Relaxed structures from a DFT study of the Ir-rich antiphase boundary on (1 0 0) with displacement vector 1/2[1 -1 1] in CsCl-type IrAl

They can include metastable forms and reference structures, such as a clean host or a free molecule. Learned potentials proposed many of the starting structures, and made any amorphous part.

The faulted cell (Al12Ir14), relaxed in r2SCAN:
26
Lattice="2.9936 0 0 0 2.9936 0.0001 0.0005 0.0015 39.5264" pbc="T T T"
Ir 0 0 0
Al 1.497 1.497 1.501
Ir 0 0 2.98
Al 1.497 1.497 4.508
Ir 0 0 5.949
Al 1.497 1.497 7.533
Ir 0 0 8.897
Ir 1.496 1.499 10.866
Al 2.993 0.001 12.231
Ir 1.496 1.498 13.814
Al 2.993 0.001 15.255
Ir 1.497 1.498 16.784
Al 0 0.001 18.263
Ir 1.497 1.498 19.763
Al 0.001 0.002 21.264
Ir 1.498 1.498 22.743
Al 0.001 0.002 24.271
Ir 1.498 1.498 25.712
Al 0.002 0.002 27.296
Ir 1.499 1.498 28.661
Ir 0.001 0.003 30.629
Al 1.498 1.499 31.994
Ir 0.001 0.003 33.578
Al 1.498 1.5 35.019
Ir 0.001 0.003 36.547
Al 1.498 1.5 38.026
